Relaxed structures from a DFT study of the reaction Si-CH3 + HF → Si-F + CH4 of one molecule with one Si-CH3 bond in organosilicate glass (SiCOH) with one methyl group to each Si (modelled as Si22C22O33H66)

They can include metastable forms, forms that only their symmetry keeps from distorting, and reference structures, such as a clean host or a free molecule. Many lattices were held, and may come from another functional. Learned potentials proposed many of the starting structures, and made any amorphous part.

A cell of the film with the gas or its products, at a minimum along the reaction's path (22 C, 1 F, 67 H, 33 O and 22 Si atoms), relaxed in r2SCAN+rVV10:
145
Lattice="11.0894 -0.0019 -0.0105 -0.0254 12.0279 0.3979 -0.02 0.3939 12.4046" pbc="T T T"
C 5.706 1.971 0.233
Si 4.649 3.473 0.175
H 0.779 1.826 0.261
C 0.679 2.912 0.347
O 1.326 7.119 0.276
H 10.725 3.121 0.579
O 5.5 4.769 0.694
O 6.183 7.258 1.126
Si 6.327 8.885 1.053
O 3.371 3.3 1.168
F 8.517 11.553 1.208
H 6.018 1.755 1.259
O 3.666 6.585 1.282
H 3.966 9.509 1.304
H 8.265 10.665 1.494
Si 1.832 3.523 1.641
Si 5.176 6.076 1.609
Si 2.076 6.608 1.632
H 10.712 0.073 1.733
H 8.894 2.464 1.943
H 9.303 4.191 1.913
H 10.014 7.089 1.938
O 7.715 9.249 1.903
C 4.882 9.703 1.873
H 5.028 10.788 1.921
O 1.579 5.101 1.98
H 7.637 3.677 2.21
H 8.468 6.291 2.262
H 0.876 10.892 2.255
C 8.687 3.436 2.409
H 7.3 0.156 2.511
C 9.235 6.941 2.69
H 1.04 0.378 2.777
H 2.029 8.761 2.813
C 0.316 11.642 2.826
H 4.733 9.339 2.896
O 1.631 2.716 3.035
C 1.758 7.729 3.055
Si 8.509 8.551 3.178
C 5.357 5.699 3.402
H 0.716 7.728 3.381
H 9.678 6.424 3.544
H 5.946 0.549 3.589
O 9.671 9.578 3.593
H 4.712 4.855 3.673
H 6.383 5.441 3.686
H 2.375 7.425 3.91
C 6.85 12.009 3.901
H 5.06 6.559 4.012
H 6.598 10.946 3.978
Si 9.022 3.357 4.221
Si 10.513 10.832 4.201
O 7.416 8.377 4.37
O 10.615 3.29 4.522
Si 1.096 2.914 4.564
Si 8.063 0.475 4.813
H 4.282 1.393 4.872
O 8.256 2.082 4.85
H 2.022 5.176 4.87
H 3.716 11.775 4.918
O 8.434 4.676 4.97
O 9.495 11.829 4.973
C 3.928 0.462 5.33
O 1.284 1.488 5.32
O 0.476 10.234 5.295
C 2.082 4.227 5.412
H 3.138 3.934 5.461
H 10.31 7.304 5.624
H -0.01 5.721 5.803
Si 7.291 8.205 5.989
H 4.853 8.147 6.111
C 10.338 6.392 6.23
H 5.46 9.816 6.217
Si 2.395 0.791 6.289
Si 8.695 5.548 6.317
H 1.691 7.87 6.345
H 1.746 4.388 6.442
O 7.487 6.645 6.403
H 4.715 12.105 6.352
C 5.637 8.783 6.534
O 8.499 9.078 6.643
O 7.436 12.058 6.655
Si 0.886 10.132 6.863
C 1.904 8.616 7.117
H 2.971 8.852 7.08
H 10.688 6.667 7.229
O 1.73 11.453 7.298
O 2.764 1.79 7.525
O 8.605 4.564 7.606
H 5.548 8.741 7.625
O 10.641 10.089 7.784
H 3.429 6.201 7.95
O 9.058 1.167 8.019
H 4.795 5.092 8.13
H 1.682 8.165 8.088
Si 9.158 9.525 8.053
Si 7.79 12.167 8.236
H 5.959 1.633 8.401
O 0.407 1.985 8.604
C 4.122 5.762 8.676
O 8.251 10.677 8.739
C 6.329 0.674 8.782
Si 1.987 2.171 8.909
O 9.191 8.25 9.039
H 4.726 6.572 9.097
H 5.492 11.971 9.085
Si 10.018 1.729 9.208
Si 8.821 4.58 9.222
O 2.248 3.735 9.262
O 9.896 5.758 9.571
O 9.425 3.159 9.708
H 3.318 8.675 9.671
H 6.553 0.793 9.848
H 6.495 4.11 9.842
H 6.804 5.848 9.826
Si 3.167 4.866 9.973
C 7.233 4.878 10.096
Si 9.93 7.287 10.118
O 0.4 7.751 10.223
C 2.607 1.066 10.25
H 3.7 1.126 10.292
H 2.308 12.056 10.428
C 10.082 0.513 10.584
H 10.461 11.591 10.613
C 3.048 8.652 10.731
O 2.21 5.9 10.791
H 6.432 9.041 10.994
H 2.723 9.659 11.016
O 4.126 4.122 11.055
Si 1.725 7.422 11.101
H 2.215 1.327 11.237
H 7.369 4.863 11.182
H 3.946 8.411 11.308
H 10.71 0.852 11.412
H 9.066 12.345 11.401
H 5.805 10.627 11.456
H 7.536 10.294 11.551
H 8.027 7.223 11.684
C 6.544 9.86 11.712
H 0.871 3.754 11.775
C 9.105 7.393 11.75
H 6.591 2.486 12.034
H 9.272 8.366 12.223
H 5.142 1.491 12.263
H 9.52 6.625 12.41

A cell of the film with the gas or its products, at a minimum along the reaction's path (22 C, 1 F, 67 H, 33 O and 22 Si atoms), relaxed in r2SCAN+rVV10:
145
Lattice="11.0894 -0.0019 -0.0105 -0.0254 12.0279 0.3979 -0.02 0.3939 12.4046" pbc="T T T"
C 5.751 2.007 0.208
Si 4.677 3.497 0.159
H 0.849 1.785 0.287
O 1.298 7.086 0.288
C 0.719 2.866 0.386
H 10.765 3.04 0.649
O 5.518 4.81 0.657
O 6.16 7.317 1.061
Si 6.309 8.946 1.075
H 6.066 1.785 1.232
O 3.417 3.309 1.172
O 3.657 6.594 1.262
F 8.571 11.576 1.25
H 3.943 9.506 1.392
H 8.299 10.688 1.514
Si 5.182 6.118 1.568
Si 2.072 6.591 1.636
Si 1.879 3.503 1.661
H 10.763 0.093 1.765
H 8.864 2.443 1.915
H 9.272 4.169 1.87
H 10.006 7.097 1.916
O 7.714 9.273 1.914
C 4.866 9.715 1.945
O 1.602 5.078 1.995
H 4.982 10.802 2.013
H 7.614 3.658 2.209
H 8.46 6.298 2.236
H 0.903 10.886 2.272
C 8.669 3.416 2.384
H 7.296 0.174 2.503
C 9.227 6.945 2.667
H 1.089 0.351 2.823
H 2.018 8.741 2.826
C 0.353 11.635 2.853
H 4.747 9.325 2.963
O 1.71 2.698 3.06
C 1.755 7.706 3.063
Si 8.514 8.555 3.173
C 5.389 5.753 3.361
H 0.713 7.696 3.394
H 9.671 6.422 3.517
H 5.952 0.566 3.595
H 4.748 4.908 3.642
H 6.417 5.499 3.637
O 9.69 9.566 3.587
H 2.377 7.4 3.913
C 6.853 12.024 3.895
H 5.094 6.614 3.97
H 6.599 10.962 3.97
Si 9.039 3.349 4.189
Si 10.526 10.819 4.209
O 7.427 8.378 4.371
O 10.638 3.287 4.459
Si 1.115 2.905 4.567
Si 8.075 0.474 4.805
H 4.234 1.361 4.826
O 8.29 2.079 4.847
O 8.46 4.675 4.932
H 2.036 5.164 4.888
H 3.694 11.724 4.935
O 9.5 11.812 4.972
C 3.907 0.439 5.321
O 1.269 1.481 5.336
O 0.473 10.212 5.314
C 2.08 4.218 5.438
H 3.133 3.923 5.513
H 10.307 7.324 5.609
H 0.006 5.748 5.76
Si 7.295 8.19 5.987
H 4.851 8.145 6.084
C 10.348 6.403 6.201
H 5.473 9.803 6.248
Si 2.384 0.775 6.295
Si 8.715 5.539 6.285
H 1.722 7.875 6.345
H 4.711 12.117 6.341
O 7.498 6.625 6.385
H 1.721 4.386 6.459
C 5.638 8.759 6.533
O 7.439 12.058 6.643
O 8.496 9.062 6.654
Si 0.878 10.116 6.883
C 1.902 8.604 7.141
H 2.967 8.85 7.145
H 10.699 6.666 7.203
O 1.717 11.443 7.313
O 2.766 1.772 7.529
O 8.64 4.539 7.563
H 5.539 8.683 7.622
O 10.632 10.074 7.801
O 9.058 1.16 8.011
H 3.381 6.213 7.957
H 4.752 5.107 8.111
H 1.652 8.129 8.092
Si 9.144 9.519 8.065
Si 7.783 12.168 8.226
H 5.916 1.614 8.315
O 0.407 1.964 8.605
C 4.084 5.769 8.671
O 8.233 10.678 8.735
C 6.316 0.693 8.754
Si 1.986 2.149 8.912
H 4.689 6.576 9.094
O 9.164 8.256 9.067
H 5.499 11.964 9.114
Si 10.015 1.718 9.203
Si 8.824 4.568 9.183
O 2.245 3.712 9.267
O 9.888 5.753 9.538
O 9.424 3.153 9.694
H 6.798 5.842 9.732
H 3.252 8.693 9.679
H 6.543 0.889 9.807
H 6.484 4.105 9.755
Si 3.149 4.858 9.971
C 7.217 4.873 10.019
Si 9.909 7.269 10.12
O 0.376 7.741 10.236
C 2.604 1.039 10.251
H 3.697 1.1 10.301
H 2.308 12.03 10.422
C 10.072 0.504 10.582
H 10.489 11.595 10.619
C 3.032 8.616 10.747
O 2.177 5.875 10.793
O 4.128 4.131 11.047
H 7.328 4.867 11.109
Si 1.698 7.398 11.112
H 2.752 9.612 11.107
H 2.206 1.295 11.237
H 7.357 9.595 11.245
H 5.617 9.921 11.178
H 3.947 8.313 11.268
H 10.668 0.86 11.427
H 9.053 12.3 11.373
H 8.004 7.169 11.685
H 0.87 3.725 11.814
C 9.083 7.331 11.753
C 6.519 10.041 11.789
H 6.718 11.116 11.873
H 6.635 2.532 12.009
H 5.192 1.526 12.233
H 9.255 8.29 12.252
H 9.498 6.545 12.392

A cell of the film with the gas or its products, at a minimum along the reaction's path (22 C, 1 F, 67 H, 33 O and 22 Si atoms), relaxed in r2SCAN+rVV10:
145
Lattice="11.0894 -0.0019 -0.0105 -0.0254 12.0279 0.3979 -0.02 0.3939 12.4046" pbc="T T T"
C 5.891 2.067 0.096
H 0.987 1.707 0.156
C 0.79 2.775 0.282
O 5.533 4.858 0.506
H 10.842 2.883 0.597
Si 6.451 8.952 0.831
O 6.161 7.358 0.867
O 3.491 3.288 1.035
H 6.273 1.918 1.11
O 3.695 6.605 1.288
F 5.12 9.7 1.316
Si 1.953 3.464 1.526
Si 5.24 6.149 1.456
Si 2.094 6.57 1.562
H 10.783 0.103 1.704
H 8.967 2.541 1.807
H 9.392 4.261 1.782
O 1.63 5.034 1.826
H 9.932 7.178 1.891
O 7.629 9.303 1.884
H 7.729 3.761 2.12
H 8.385 6.38 2.179
H 0.904 10.873 2.154
C 8.781 3.508 2.288
H 7.598 0.253 2.35
C 9.147 7.019 2.632
H 1.139 0.328 2.714
H 1.814 8.674 2.782
C 0.385 11.619 2.765
O 1.812 2.679 2.941
C 1.634 7.618 2.994
Si 8.451 8.641 3.131
C 5.573 5.77 3.226
H 6.181 0.677 3.33
H 0.584 7.504 3.27
H 3.55 10.37 3.256
H 4.954 4.915 3.527
H 6.614 5.521 3.452
H 9.582 6.477 3.473
O 9.661 9.63 3.518
H 4.207 8.784 3.701
H 6.79 11.056 3.736
C 7.074 12.11 3.71
H 5.299 6.619 3.862
H 2.239 7.36 3.869
Si 9.165 3.418 4.091
C 3.996 9.79 4.065
Si 10.579 10.81 4.144
H 3.952 0.396 4.33
O 10.766 3.358 4.338
Si 1.234 2.94 4.443
O 7.413 8.509 4.387
H 4.928 10.259 4.373
Si 8.211 0.537 4.705
O 8.432 2.139 4.749
O 8.587 4.731 4.849
H 2.163 5.203 4.755
H 3.307 9.743 4.909
O 9.637 11.859 4.946
O 0.528 10.156 5.217
C 4.095 0.778 5.345
O 1.359 1.535 5.25
H 4.543 1.775 5.269
H 3.277 3.959 5.34
C 2.221 4.25 5.29
H 10.47 7.348 5.474
H 0.166 5.78 5.711
Si 7.424 8.261 5.997
C 10.496 6.452 6.104
Si 2.483 0.87 6.228
Si 8.864 5.596 6.196
H 1.923 7.914 6.248
H 4.796 12.163 6.248
H 1.881 4.403 6.319
O 7.653 6.681 6.317
H 5.009 8.198 6.389
O 7.519 12.132 6.522
O 8.694 9.101 6.584
H 5.641 9.842 6.614
C 5.848 8.781 6.782
Si 1.003 10.136 6.771
H 10.822 6.758 7.102
C 1.998 8.613 7.086
O 1.915 11.441 7.094
H 3.053 8.864 7.226
O 8.802 4.589 7.47
O 2.677 1.8 7.55
O 10.786 10.192 7.738
H 3.213 6.004 7.793
H 4.531 4.829 7.889
H 5.904 8.61 7.864
H 1.647 8.102 7.987
Si 9.303 9.613 7.992
O 8.94 1.288 8.05
H 5.766 1.471 8.142
Si 7.776 12.206 8.124
C 3.95 5.555 8.468
C 6.214 0.571 8.577
O 8.339 10.752 8.617
O 0.348 1.741 8.759
H 4.633 6.345 8.793
H 5.462 11.786 8.874
Si 1.927 2.03 8.976
O 9.327 8.387 9.041
Si 8.924 4.682 9.091
Si 9.906 1.762 9.27
O 2.107 3.59 9.395
O 9.999 5.857 9.438
H 6.916 6.024 9.512
H 6.366 0.754 9.646
H 6.544 4.298 9.559
H 3.449 8.594 9.595
O 9.498 3.283 9.672
C 7.288 5.048 9.846
Si 3.114 4.756 9.901
Si 10.073 7.358 10.049
O 0.553 7.791 10.13
C 2.666 0.883 10.217
H 3.741 1.067 10.308
H 2.503 11.878 10.276
C 9.709 0.661 10.739
C 3.258 8.514 10.67
O 2.246 5.838 10.754
O 4.202 4.083 10.907
H 7.337 5.066 10.94
H 5.979 9.782 10.869
H 9.932 11.652 10.885
Si 1.844 7.392 11.035
H 8.68 0.676 11.118
H 3.076 9.519 11.063
H 7.719 9.591 11.123
H 2.221 0.977 11.211
H 4.162 8.128 11.154
H 10.363 0.981 11.556
C 6.802 9.988 11.561
H 6.912 11.076 11.621
H 0.868 3.659 11.713
H 8.216 7.214 11.667
C 9.295 7.392 11.708
H 6.728 2.614 11.835
H 5.358 1.54 12.202
H 9.47 8.346 12.215
H 9.742 6.604 12.322
Si 4.729 3.9 12.433
O 1.376 7.505 12.596

A cell of the film after the reaction, with the volatile product taken out (21 C, 1 F, 63 H, 33 O and 22 Si atoms), relaxed in r2SCAN+rVV10:
140
Lattice="11.0894 -0.0019 -0.0105 -0.0254 12.0279 0.3979 -0.02 0.3939 12.4046" pbc="T T T"
H 0.992 1.868 0.129
C 5.829 2.023 0.111
C 0.805 2.934 0.294
O 5.622 4.824 0.526
H 10.853 3.036 0.599
O 6.246 7.342 0.898
H 6.212 1.852 1.121
O 3.506 3.359 1.086
O 3.757 6.59 1.127
Si 6.473 8.938 1.08
Si 5.285 6.137 1.432
Si 2.187 6.637 1.547
Si 1.967 3.559 1.574
H 8.953 2.481 1.829
H 9.408 4.193 1.795
H 10.196 7.106 1.804
O 1.696 5.132 1.926
O 7.872 9.199 1.85
F 5.278 9.466 2.016
H 10.593 12.046 2.01
H 7.733 3.726 2.118
H 8.676 6.269 2.147
H 0.903 10.975 2.117
C 8.779 3.456 2.3
H 0.94 0.494 2.59
C 9.439 6.927 2.572
H 2.34 8.776 2.71
C 0.289 11.677 2.691
H 7.489 12.038 2.796
O 1.787 2.732 2.96
C 1.945 7.785 2.96
Si 8.674 8.509 3.097
C 5.51 5.792 3.225
H 0.901 7.9 3.262
H 6.125 0.559 3.352
H 9.914 6.401 3.404
H 4.874 4.949 3.521
H 6.541 5.548 3.499
O 9.818 9.526 3.588
H 5.214 6.665 3.819
H 2.509 7.427 3.829
C 6.998 11.966 3.774
H 6.678 10.926 3.897
Si 9.133 3.358 4.108
Si 10.616 10.832 4.126
O 7.573 8.268 4.274
O 10.728 3.276 4.393
Si 1.214 2.922 4.477
Si 8.169 0.466 4.719
O 8.367 2.073 4.72
H 2.125 5.189 4.801
O 8.557 4.674 4.868
O 9.6 11.806 4.93
H 3.886 11.92 4.899
H 4.474 1.497 4.987
O 1.397 1.498 5.239
O 0.657 10.311 5.176
C 2.172 4.24 5.346
C 4.07 0.55 5.364
H 3.226 3.949 5.418
H 10.399 7.361 5.537
H 0.115 5.79 5.603
Si 7.398 8.159 5.887
H 4.955 8.049 5.976
H 5.522 9.731 6.043
C 10.467 6.419 6.093
Si 8.844 5.543 6.213
H 1.78 7.898 6.246
Si 2.485 0.83 6.254
H 1.812 4.399 6.367
O 7.624 6.618 6.364
C 5.721 8.712 6.39
H 4.811 12.129 6.4
O 8.564 9.095 6.531
O 7.521 12.088 6.562
Si 0.998 10.167 6.759
C 1.988 8.635 7.027
H 3.058 8.858 7.008
H 10.848 6.649 7.093
O 1.847 11.469 7.236
O 2.739 1.829 7.518
O 8.82 4.54 7.491
H 5.622 8.697 7.482
O 10.716 10.139 7.625
H 3.293 6.087 7.824
H 4.635 4.943 7.944
Si 9.249 9.546 7.922
O 9.024 1.195 8.046
H 1.743 8.182 7.992
Si 7.814 12.152 8.158
H 5.873 1.498 8.256
C 4.022 5.648 8.514
O 8.33 10.673 8.638
C 6.29 0.566 8.653
O 0.405 1.812 8.716
Si 1.984 2.093 8.94
H 4.677 6.45 8.869
O 9.325 8.267 8.894
H 5.502 11.815 8.943
Si 8.922 4.62 9.116
Si 9.975 1.723 9.256
O 2.171 3.657 9.335
O 9.993 5.788 9.502
H 6.895 5.942 9.487
H 6.547 4.214 9.585
H 3.364 8.667 9.571
H 6.472 0.705 9.724
O 9.479 3.209 9.686
Si 3.15 4.817 9.908
C 7.279 4.983 9.853
Si 10.024 7.328 10.017
O 0.494 7.781 10.15
C 2.707 0.967 10.209
H 3.788 1.124 10.281
H 2.512 11.955 10.303
C 3.167 8.6 10.644
C 9.867 0.59 10.709
O 2.249 5.882 10.744
H 10.177 11.61 10.839
O 4.195 4.123 10.946
H 7.324 5.034 10.945
Si 1.806 7.421 11.036
H 2.917 9.603 11.005
H 8.839 0.51 11.08
H 4.086 8.28 11.147
H 2.276 1.109 11.204
H 7.18 9.94 11.206
H 5.444 10.229 11.428
H 10.489 0.949 11.535
H 8.058 7.374 11.484
C 9.137 7.493 11.61
H 0.899 3.851 11.744
H 6.665 2.531 11.841
C 6.42 10.281 11.918
H 9.325 8.463 12.081
H 6.625 11.333 12.145
H 5.247 1.527 12.215
H 9.475 6.715 12.3
Si 4.736 3.911 12.462
O 1.376 7.528 12.612

A cell of the film after the reaction, with the volatile product taken out (21 C, 1 F, 63 H, 33 O and 22 Si atoms), relaxed in r2SCAN+rVV10:
140
Lattice="11.0894 -0.0019 -0.0105 -0.0254 12.0279 0.3979 -0.02 0.3939 12.4046" pbc="T T T"
C 5.856 2.04 0.103
H 1.039 1.815 0.175
C 0.845 2.883 0.318
O 5.637 4.837 0.533
H 10.891 2.985 0.615
O 6.232 7.36 0.898
H 6.245 1.868 1.111
O 3.538 3.355 1.107
O 3.749 6.582 1.122
Si 6.455 8.959 1.07
Si 5.282 6.148 1.434
Si 1.996 3.539 1.592
Si 2.18 6.619 1.552
H 8.97 2.502 1.801
H 9.436 4.211 1.781
H 10.161 7.128 1.782
O 1.704 5.11 1.933
O 7.842 9.227 1.857
F 5.243 9.49 1.984
H 10.646 12.068 2.026
H 7.756 3.752 2.089
H 8.648 6.287 2.148
H 0.927 10.959 2.139
C 8.799 3.474 2.277
H 0.993 0.471 2.625
C 9.414 6.95 2.56
H 2.335 8.756 2.717
C 0.324 11.673 2.711
H 7.48 12.037 2.792
O 1.827 2.721 2.986
C 1.936 7.767 2.964
Si 8.654 8.531 3.094
C 5.502 5.811 3.229
H 0.888 7.884 3.253
H 6.118 0.549 3.358
H 9.9 6.429 3.387
H 4.867 4.968 3.525
H 6.532 5.569 3.508
O 9.804 9.546 3.575
H 5.202 6.685 3.819
H 2.487 7.408 3.841
C 6.999 11.964 3.774
H 6.69 10.922 3.905
Si 9.143 3.367 4.086
Si 10.617 10.835 4.132
O 7.563 8.287 4.28
O 10.737 3.274 4.373
Si 1.221 2.917 4.489
Si 8.172 0.479 4.71
O 8.367 2.087 4.694
O 8.57 4.685 4.848
H 2.122 5.185 4.825
H 4.445 1.475 4.946
O 9.606 11.82 4.927
H 3.866 11.885 4.895
O 0.638 10.292 5.194
C 4.057 0.531 5.346
O 1.387 1.496 5.258
C 2.166 4.237 5.37
H 3.221 3.949 5.452
H 10.4 7.359 5.514
H 0.124 5.795 5.638
Si 7.394 8.165 5.892
H 4.948 8.075 5.979
C 10.461 6.432 6.095
H 5.535 9.748 6.072
Si 8.843 5.547 6.199
Si 2.485 0.818 6.257
H 1.771 7.889 6.264
H 1.797 4.396 6.388
O 7.619 6.618 6.351
C 5.722 8.722 6.404
H 4.812 12.129 6.378
O 8.565 9.091 6.54
O 7.525 12.112 6.556
Si 0.988 10.157 6.775
C 1.979 8.626 7.044
H 3.049 8.85 7.025
H 10.819 6.69 7.096
O 1.842 11.46 7.241
O 2.763 1.813 7.518
O 8.816 4.535 7.47
H 5.621 8.692 7.495
O 10.71 10.134 7.649
H 3.296 6.087 7.827
Si 9.237 9.552 7.935
O 9.051 1.196 8.033
H 4.66 4.969 7.966
H 1.735 8.173 8.009
H 5.895 1.545 8.234
Si 7.821 12.173 8.151
C 4.026 5.664 8.527
C 6.304 0.615 8.644
O 8.315 10.688 8.633
O 0.43 1.805 8.712
Si 2.008 2.086 8.938
H 4.66 6.481 8.884
O 9.297 8.284 8.923
H 5.508 11.87 8.946
Si 8.922 4.614 9.095
Si 9.998 1.724 9.245
O 2.195 3.651 9.329
O 9.978 5.796 9.475
H 6.874 5.9 9.481
H 6.555 4.166 9.571
H 3.329 8.689 9.592
H 6.489 0.768 9.713
O 9.505 3.214 9.665
C 7.275 4.946 9.839
Si 3.152 4.823 9.912
Si 9.998 7.324 10.025
C 2.731 0.963 10.21
O 0.466 7.781 10.17
H 3.809 1.132 10.291
H 2.55 11.951 10.298
C 9.882 0.602 10.706
O 2.227 5.878 10.737
C 3.139 8.6 10.665
H 10.194 11.62 10.844
H 7.327 4.993 10.932
O 4.195 4.142 10.961
Si 1.782 7.413 11.046
H 2.891 9.595 11.049
H 8.852 0.524 11.072
H 2.29 1.095 11.202
H 4.061 8.271 11.155
H 7.212 9.95 11.213
H 5.465 10.21 11.382
H 10.5 0.967 11.531
H 8.023 7.318 11.476
C 9.1 7.445 11.616
H 6.69 2.557 11.831
H 0.941 3.783 11.759
C 6.427 10.286 11.897
H 9.271 8.407 12.109
H 6.606 11.345 12.117
H 5.28 1.539 12.206
H 9.439 6.657 12.294
Si 4.755 3.921 12.469
O 1.357 7.506 12.623

A cell of the film after the gas was taken out (22 C, 66 H, 33 O and 22 Si atoms), relaxed in r2SCAN+rVV10:
143
Lattice="11.0894 -0.0019 -0.0105 -0.0254 12.0279 0.3979 -0.02 0.3939 12.4046" pbc="T T T"
Si 4.694 3.523 0.132
H 0.963 1.761 0.236
C 5.793 2.048 0.186
O 1.298 7.093 0.302
C 0.763 2.828 0.372
O 5.527 4.851 0.594
H 10.808 2.928 0.667
O 6.118 7.375 0.967
Si 6.315 9.002 1.109
H 6.172 1.882 1.199
O 3.451 3.33 1.163
O 3.647 6.582 1.275
Si 5.198 6.157 1.516
H 3.936 9.488 1.488
Si 1.908 3.494 1.646
Si 2.067 6.579 1.647
H 8.913 2.485 1.889
H 9.371 4.198 1.862
H 10.024 7.12 1.896
O 7.71 9.256 1.931
O 1.594 5.06 1.984
C 4.863 9.704 2.031
H 4.948 10.79 2.139
H 10.569 12.051 2.117
H 7.695 3.732 2.179
H 8.483 6.31 2.196
H 0.823 10.911 2.201
C 8.74 3.459 2.362
C 9.246 6.952 2.644
H 0.936 0.412 2.704
H 1.959 8.723 2.844
C 0.245 11.632 2.79
H 7.422 12.054 2.871
O 1.748 2.677 3.041
H 4.771 9.273 3.036
C 1.747 7.678 3.087
Si 8.507 8.551 3.162
C 5.464 5.775 3.299
H 6.069 0.578 3.449
H 0.718 7.624 3.448
H 9.689 6.412 3.484
H 4.862 4.901 3.577
H 6.505 5.559 3.554
O 9.684 9.535 3.654
H 5.145 6.614 3.928
H 2.409 7.4 3.916
C 6.946 11.986 3.856
H 6.635 10.945 3.992
Si 9.091 3.362 4.171
Si 10.529 10.8 4.211
O 7.426 8.33 4.368
O 10.686 3.276 4.452
Si 1.165 2.897 4.55
Si 8.12 0.48 4.797
O 8.325 2.084 4.796
O 8.515 4.679 4.926
H 2.074 5.163 4.874
H 4.388 1.457 5.034
O 9.547 11.81 5.014
H 3.802 11.876 4.959
O 1.324 1.476 5.324
O 0.548 10.243 5.27
C 3.992 0.51 5.42
C 2.132 4.212 5.414
H 3.188 3.927 5.478
H 10.346 7.329 5.569
H 0.07 5.771 5.774
Si 7.312 8.165 5.981
C 10.394 6.425 6.186
H 4.874 8.038 6.16
H 5.434 9.725 6.211
Si 2.416 0.796 6.326
Si 8.775 5.542 6.278
H 1.725 7.869 6.349
H 1.778 4.366 6.439
O 7.548 6.611 6.409
H 4.742 12.096 6.45
C 5.65 8.705 6.548
O 8.498 9.076 6.625
O 7.454 12.1 6.631
Si 0.91 10.131 6.851
C 1.906 8.606 7.137
H 2.974 8.839 7.149
H 10.725 6.721 7.186
O 1.769 11.437 7.299
O 8.734 4.528 7.547
O 2.696 1.79 7.588
H 5.588 8.688 7.642
O 10.639 10.118 7.735
H 3.215 6.081 7.905
H 4.573 4.955 8.034
Si 9.164 9.539 8.022
O 8.98 1.185 8.105
H 1.641 8.148 8.094
Si 7.748 12.163 8.227
H 5.811 1.527 8.272
C 3.944 5.651 8.6
C 6.232 0.617 8.714
O 8.24 10.679 8.709
O 0.364 1.778 8.777
Si 1.94 2.064 9.007
H 4.584 6.462 8.961
O 9.221 8.275 9.017
H 5.444 11.861 9.048
Si 8.851 4.595 9.172
Si 9.932 1.705 9.315
O 2.118 3.632 9.396
O 9.902 5.782 9.549
H 6.787 5.858 9.568
O 9.447 3.198 9.735
H 6.495 4.119 9.66
H 3.312 8.598 9.685
H 6.422 0.81 9.774
C 7.204 4.91 9.925
Si 3.074 4.803 9.984
Si 9.925 7.305 10.111
C 2.663 0.945 10.282
O 0.395 7.76 10.252
H 3.739 1.123 10.375
H 2.494 11.934 10.365
C 9.821 0.577 10.772
O 2.154 5.852 10.824
C 3.072 8.569 10.752
H 10.155 11.603 10.911
O 4.122 4.115 11.022
H 7.26 4.959 11.017
H 8.79 0.474 11.129
Si 1.708 7.389 11.131
H 2.8 9.583 11.063
H 5.572 10.06 11.245
H 2.209 1.071 11.269
H 3.974 8.278 11.3
H 7.328 9.819 11.291
H 10.422 0.952 11.605
H 7.965 7.28 11.595
C 9.045 7.4 11.713
H 0.859 3.724 11.812
H 6.634 2.567 11.924
C 6.47 10.193 11.858
H 6.613 11.272 11.998
H 9.224 8.35 12.226
H 5.228 1.542 12.285
H 9.397 6.597 12.368
